Relaxed crystal structures

YSc2Si2 (P4/mbm), relaxed in r2SCAN:
{"group": "P4/mbm", "cell": {"a": 7.326, "c": 3.885}, "sites": [["Y", "2a", 0, 0, 0], ["Sc", "4h", 0.1742, 0.6742, 0.5], ["Si", "4g", 0.3834, 0.8834, 0]]}

LaBe2B2 (I4/mmm), relaxed in r2SCAN:
{"group": "I4/mmm", "cell": {"a": 3.78, "c": 8.441}, "sites": [["La", "2a", 0, 0, 0], ["Be", "4d", 0, 0.5, 0.25], ["B", "4e", 0, 0, 0.388]]}

YBe2C2 (P-3m1), relaxed in r2SCAN:
{"group": "P-3m1", "cell": {"a": 3.298, "c": 5.601}, "sites": [["Y", "1a", 0, 0, 0], ["Be", "2d", "1/3", "2/3", 0.6074], ["C", "2d", "1/3", "2/3", 0.2863]]}
